Relaxed surfaces of W23Sn3Bi3 (P4mm)

Miller indices refer to the conventional cell with roughly a = 3.2 Å, c = 54.2 Å. A slab's termination, or an adsorbate's site, needn't be the most stable one. Unless it was free, the lattice is the bulk crystal's, which may come from another functional.

A (001) slab (3 Bi, 3 Sn and 23 W atoms), relaxed in r2SCAN+rVV10 with the first 24 atoms held:
29
Lattice="3.1704 0 0 0 3.1704 0 0 0 65.56" pbc="T T F"
W 1.585 1.585 12.455
W 0 0 14.002
W 1.585 1.585 15.591
W 0 0 17.163
W 1.585 1.585 18.745
W 0 0 20.32
W 1.585 1.585 21.897
W 0 0 23.474
W 1.585 1.585 25.051
W 0 0 26.627
W 1.585 1.585 28.203
W 0 0 29.78
W 1.585 1.585 31.358
W 0 0 32.935
W 1.585 1.585 34.509
W 0 0 36.091
W 1.585 1.585 37.662
W 0 0 39.253
W 1.585 1.585 40.796
W 0 0 42.404
W 1.585 1.585 43.885
Sn 0 0 45.697
Bi 0 0 48.699
Sn 0 0 51.985
Bi 0 0 7.351
W 1.585 1.585 9.378
W 0 0 10.843
Bi 0 0 55.113
Sn 0 0 58.19

A (112) slab (15 Bi, 15 Sn and 115 W atoms), relaxed in r2SCAN+rVV10 with the first 59 atoms held:
145
Lattice="4.4836 0 0 0 54.3525 0 0 0 27.8688" pbc="T T F"
W 2.242 5.733 11.713
W 0 7.302 11.843
Bi 0 34.422 11.838
W 2.242 8.878 11.973
W 2.242 36.421 12.004
W 0 10.443 12.103
W 0 37.889 12.125
W 2.242 12.029 12.234
W 2.242 39.49 12.258
W 0 13.566 12.361
W 0 41.031 12.385
W 2.242 15.169 12.494
W 2.242 42.616 12.516
W 0 16.645 12.616
W 0 44.182 12.646
Sn 2.242 18.451 12.766
W 2.242 45.758 12.777
W 0 47.328 12.907
Bi 2.242 21.443 13.013
W 2.242 48.899 13.037
W 0 50.471 13.167
Sn 2.242 24.718 13.284
W 2.242 52.043 13.297
W 0 53.613 13.427
Bi 2.242 27.799 13.54
W 2.242 0.832 13.557
W 0 2.404 13.687
W 2.242 3.976 13.817
Sn 2.242 30.901 13.796
W 0 5.548 13.947
W 2.242 7.117 14.077
Bi 2.242 34.237 14.072
W 0 8.693 14.208
W 0 36.236 14.238
W 2.242 10.259 14.337
W 2.242 37.704 14.359
W 0 11.844 14.468
W 0 39.305 14.492
W 2.242 13.381 14.596
W 2.242 40.846 14.62
W 0 14.984 14.728
W 0 42.431 14.751
W 2.242 16.46 14.85
W 2.242 43.997 14.88
Sn 0 18.266 15
W 0 45.573 15.011
W 2.242 47.143 15.141
Bi 0 21.258 15.248
W 0 48.714 15.271
W 2.242 50.286 15.401
Sn 0 24.533 15.519
W 0 51.858 15.531
W 2.242 53.428 15.661
W 0 0.647 15.791
Bi 0 27.614 15.774
W 2.242 2.219 15.921
Sn 0 30.717 16.03
W 0 3.791 16.051
W 2.242 5.363 16.181
Bi 0 35.873 6.47
W 2.242 37.143 7.547
W 0 38.525 7.693
W 2.242 40.002 7.881
W 0 41.517 8.001
W 2.242 43.073 8.127
W 0 44.605 8.265
W 2.242 46.159 8.388
W 0 47.72 8.524
W 2.242 49.286 8.655
W 0 50.852 8.785
W 2.242 52.418 8.917
W 0 53.988 9.043
W 2.242 1.206 9.177
W 0 2.776 9.305
Bi 2.242 34.765 9.299
W 2.242 4.346 9.437
W 0 5.921 9.568
W 0 36.707 9.635
W 2.242 7.494 9.691
W 0 9.068 9.823
W 2.242 10.623 9.944
Sn 0 18.199 9.854
W 2.242 38.15 9.897
W 0 39.761 10.043
W 0 12.196 10.072
W 2.242 13.734 10.194
W 2.242 41.287 10.182
W 0 15.282 10.319
W 0 42.86 10.291
W 2.242 44.412 10.424
W 2.242 16.713 10.479
W 0 45.978 10.547
Bi 0 21.704 10.662
W 2.242 47.539 10.679
W 0 49.104 10.807
W 2.242 50.671 10.936
Bi 0 27.725 11.129
W 0 52.238 11.066
W 2.242 53.807 11.194
W 0 1.023 11.325
W 2.242 2.592 11.455
Sn 0 24.593 11.46
W 0 4.163 11.585
Sn 0 30.7 11.942
W 0 6.913 16.312
W 2.242 8.475 16.432
W 2.242 36.216 16.39
W 0 10.027 16.566
W 0 37.632 16.554
W 2.242 11.597 16.683
W 2.242 39.154 16.652
W 0 13.125 16.825
W 0 40.691 16.785
W 2.242 42.268 16.913
W 2.242 14.708 16.953
W 0 43.817 17.03
Bi 0 34.704 17.112
W 0 16.19 17.157
W 2.242 45.388 17.165
W 0 46.957 17.288
Sn 2.242 17.92 17.423
W 2.242 48.533 17.418
Sn 2.242 23.963 17.469
W 0 50.104 17.549
W 2.242 51.675 17.677
W 0 53.247 17.812
W 2.242 0.467 17.937
Bi 2.242 20.819 18.004
W 0 2.036 18.07
Sn 2.242 30.106 18.089
W 2.242 3.603 18.199
W 0 5.17 18.333
W 2.242 6.735 18.471
Bi 2.242 26.988 18.502
W 0 8.297 18.596
W 2.242 9.831 18.731
W 0 11.383 18.862
W 2.242 12.898 19
W 0 14.419 19.143
W 2.242 15.815 19.271
Sn 0 23.659 19.386
Sn 0 29.48 19.856
Bi 0 20.614 20.123
Sn 0 17.177 20.163
Bi 0 26.496 20.65

A (111) slab (15 Bi, 15 Sn and 115 W atoms), relaxed in r2SCAN+rVV10 with the first 53 atoms held:
145
Lattice="4.4836 0 0 2.2418 54.2136 0 0 0 25.8152" pbc="T T F"
W 4.484 52.455 10.872
W 2.242 54.029 10.937
W 2.242 1.39 11.002
W 4.484 2.966 11.067
W 2.242 4.542 11.133
W 4.484 6.118 11.198
W 2.242 7.691 11.263
W 4.484 9.272 11.328
W 2.242 10.841 11.393
W 4.484 12.431 11.459
W 2.242 13.972 11.523
W 4.484 15.579 11.589
W 2.242 17.059 11.651
Sn 4.484 18.869 11.726
Bi 4.484 21.869 11.85
Sn 4.484 25.152 11.986
Bi 4.484 28.241 12.113
Sn 4.484 31.351 12.242
Bi 4.484 34.696 12.381
W 2.242 36.7 12.464
W 4.484 38.171 12.524
W 2.242 39.776 12.591
W 4.484 41.322 12.655
W 2.242 42.91 12.721
W 4.484 44.48 12.786
W 2.242 46.061 12.851
W 4.484 47.634 12.916
W 2.242 49.21 12.981
W 4.484 50.786 13.047
W 2.242 52.362 13.112
W 4.484 1.297 13.242
W 4.484 53.936 13.177
W 2.242 2.873 13.307
W 4.484 4.45 13.373
W 2.242 6.025 13.438
W 4.484 7.598 13.503
W 2.242 9.179 13.568
W 4.484 10.748 13.633
W 2.242 12.338 13.699
W 4.484 13.879 13.763
W 2.242 15.486 13.829
W 4.484 16.966 13.891
Sn 2.242 18.776 13.965
Bi 2.242 21.776 14.09
Sn 2.242 25.059 14.225
Bi 2.242 28.149 14.353
Sn 2.242 31.259 14.482
Bi 2.242 34.603 14.62
W 4.484 36.607 14.703
W 2.242 38.079 14.764
W 4.484 39.684 14.831
W 2.242 41.229 14.895
W 4.484 42.817 14.96
Bi 4.48 22.213 7.034
Bi 4.484 35.897 6.954
Bi 4.464 27.949 7.264
W 2.242 37.22 7.986
Sn 4.486 24.971 8.086
W 4.484 38.608 8.069
W 2.242 40.097 8.196
Sn 4.517 30.891 8.283
W 4.484 41.615 8.255
W 2.242 43.178 8.315
W 4.483 44.716 8.391
W 2.242 46.275 8.449
W 4.484 47.84 8.52
W 2.242 49.41 8.586
W 4.484 50.979 8.65
W 2.242 52.55 8.719
Sn 2.245 18.478 8.791
W 4.483 54.125 8.781
W 4.484 1.486 8.85
W 2.242 3.062 8.913
W 4.483 4.636 8.981
W 2.242 6.217 9.046
W 4.484 7.794 9.105
Bi 2.233 21.726 9.112
W 2.242 9.373 9.172
W 4.483 10.931 9.229
W 2.241 12.51 9.293
W 4.483 14.053 9.352
W 2.242 15.599 9.409
W 4.486 17.039 9.511
Bi 2.193 28.201 9.451
Bi 2.242 34.91 9.815
Sn 2.235 24.86 9.95
Sn 2.258 31.39 10.09
W 4.484 36.872 10.078
W 2.242 38.335 10.287
W 4.484 39.949 10.366
W 2.242 41.481 10.441
W 4.484 43.058 10.486
W 2.242 44.614 10.556
W 4.484 46.185 10.613
W 2.242 47.749 10.681
W 4.484 49.317 10.744
W 2.242 50.888 10.808
W 2.242 44.395 15.021
W 4.483 45.972 15.091
W 2.242 47.545 15.152
W 4.484 49.117 15.218
W 2.242 50.692 15.285
W 4.484 52.265 15.349
W 2.242 53.838 15.416
W 2.242 1.197 15.48
W 4.484 2.768 15.545
W 2.242 4.341 15.61
W 4.484 5.91 15.673
W 2.242 7.478 15.743
W 4.484 9.046 15.799
W 2.242 10.605 15.868
W 4.484 12.183 15.917
W 2.242 13.714 15.994
W 4.484 15.317 16.057
Sn 4.475 24.867 16.06
Sn 4.469 30.334 16.117
W 2.243 16.809 16.197
Sn 4.485 18.63 16.421
Bi 4.488 21.67 16.483
W 2.242 36.69 16.864
W 4.484 38.109 16.96
W 2.242 39.629 16.997
Bi 5.054 27.614 17.129
W 4.484 41.17 17.065
W 2.242 42.75 17.126
W 4.484 44.3 17.179
W 2.242 45.874 17.25
W 4.483 47.446 17.308
W 2.242 49.024 17.373
W 4.484 50.597 17.439
W 2.242 52.17 17.503
W 4.484 1.106 17.634
W 4.484 53.745 17.572
W 2.242 2.678 17.702
Bi 4.484 35.246 17.672
W 4.483 4.249 17.765
W 2.242 5.82 17.832
W 4.483 7.389 17.904
W 2.242 8.954 17.967
W 4.484 10.5 18.036
W 2.242 12.056 18.101
W 4.484 13.583 18.169
W 2.242 15.105 18.242
W 4.483 16.525 18.328
Sn 2.241 17.757 19.321

A (113) slab (15 Bi, 15 Sn and 115 W atoms), relaxed in r2SCAN+rVV10 with the first 87 atoms held:
145
Lattice="4.4836 0 0 2.2418 54.5831 0 0 0 29.9005" pbc="T T F"
W 2.242 14.829 11.687
Bi 4.484 34.093 11.819
W 4.484 51.916 11.773
W 4.484 16.299 11.869
W 2.242 53.479 11.967
Sn 2.242 18.097 12.092
W 2.242 36.083 12.067
W 2.242 0.46 12.162
W 4.484 37.545 12.248
W 4.484 2.025 12.356
W 2.242 39.139 12.446
Bi 2.242 21.076 12.462
W 2.242 3.591 12.55
W 4.484 40.674 12.637
W 4.484 5.156 12.745
W 2.242 42.251 12.832
W 2.242 6.718 12.939
Sn 2.242 24.337 12.867
W 4.484 43.811 13.026
W 4.484 8.288 13.134
Bi 2.242 27.406 13.248
W 2.242 45.381 13.221
W 2.242 9.847 13.327
W 4.484 46.943 13.415
W 4.484 11.426 13.523
Sn 2.242 30.495 13.632
W 2.242 48.509 13.609
W 2.242 12.956 13.713
W 4.484 50.073 13.804
W 4.484 14.553 13.911
Bi 2.242 33.816 14.044
W 2.242 51.639 13.998
W 2.242 16.022 14.094
W 4.484 53.202 14.192
Sn 4.484 17.821 14.317
W 4.484 35.807 14.291
W 4.484 0.184 14.386
W 2.242 37.268 14.473
W 2.242 1.749 14.581
Bi 4.484 20.8 14.687
W 4.484 38.862 14.671
W 4.484 3.315 14.775
W 2.242 40.398 14.861
W 2.242 4.88 14.969
Sn 4.484 24.061 15.092
W 4.484 41.975 15.057
W 4.484 6.442 15.163
W 2.242 43.535 15.251
W 2.242 8.012 15.358
W 4.484 45.104 15.446
Bi 4.484 27.129 15.473
W 4.484 9.571 15.552
W 2.242 46.667 15.64
W 2.242 11.149 15.748
W 4.484 48.232 15.834
W 4.484 12.68 15.938
Sn 4.484 30.218 15.856
W 2.242 49.797 16.028
W 2.242 14.276 16.136
W 4.484 51.363 16.223
W 4.484 15.746 16.319
Bi 4.484 33.54 16.269
W 2.242 52.926 16.417
Sn 2.242 17.544 16.542
W 2.242 35.531 16.516
W 4.484 54.491 16.611
W 4.484 36.992 16.697
W 4.484 1.473 16.805
Bi 2.242 20.524 16.912
W 2.242 38.586 16.895
W 2.242 3.039 17
W 4.484 40.121 17.086
W 4.484 4.603 17.194
Sn 2.242 23.785 17.317
W 2.242 41.699 17.282
W 2.242 6.166 17.388
W 4.484 43.259 17.475
W 4.484 7.736 17.583
Bi 2.242 26.853 17.698
W 2.242 44.828 17.67
W 2.242 9.294 17.777
W 4.484 46.391 17.864
W 4.484 10.873 17.973
Sn 2.242 29.942 18.081
W 2.242 47.956 18.059
W 2.242 12.404 18.163
W 4.484 49.521 18.253
Bi 4.483 35.763 6.526
W 2.242 36.997 7.64
W 4.484 38.369 7.849
W 2.242 39.834 8.091
W 4.484 41.344 8.272
W 2.242 42.888 8.465
W 4.484 44.412 8.663
W 2.242 45.958 8.85
W 4.484 47.512 9.05
W 2.242 49.07 9.244
Bi 2.242 34.551 9.302
W 4.483 50.628 9.436
W 2.242 52.188 9.633
W 4.483 36.463 9.733
W 4.483 53.751 9.824
W 4.484 0.731 10.023
W 2.242 37.899 10.033
W 2.242 2.296 10.216
W 4.483 39.5 10.246
W 4.484 3.859 10.412
W 2.242 41.022 10.444
W 2.242 5.431 10.609
W 4.484 42.585 10.62
W 4.484 6.995 10.798
W 2.242 44.133 10.816
W 2.242 8.579 11
W 4.484 45.689 11.003
W 4.483 10.127 11.184
W 2.242 47.245 11.199
W 2.242 11.723 11.38
W 4.484 48.801 11.389
W 4.484 13.255 11.555
W 2.242 50.361 11.581
W 4.484 13.95 18.351
W 2.242 51.083 18.369
W 2.242 15.42 18.608
W 4.483 52.647 18.56
W 2.242 54.219 18.746
W 2.242 1.205 18.943
Sn 4.483 17.142 18.941
W 4.484 2.773 19.137
Sn 4.483 23.205 19.23
W 2.242 4.341 19.332
W 4.484 5.903 19.535
Bi 4.483 20.018 19.585
W 2.242 7.465 19.726
W 4.484 8.999 19.928
W 2.242 10.55 20.122
Sn 4.484 29.24 20.055
W 4.484 12.062 20.329
Bi 4.482 26.124 20.384
W 2.242 13.582 20.534
W 4.484 14.973 20.709
Sn 2.241 22.8 21.145
Sn 2.242 16.303 21.652
Bi 2.24 19.719 21.711
Sn 2.242 28.596 21.848
Bi 2.241 25.61 22.528
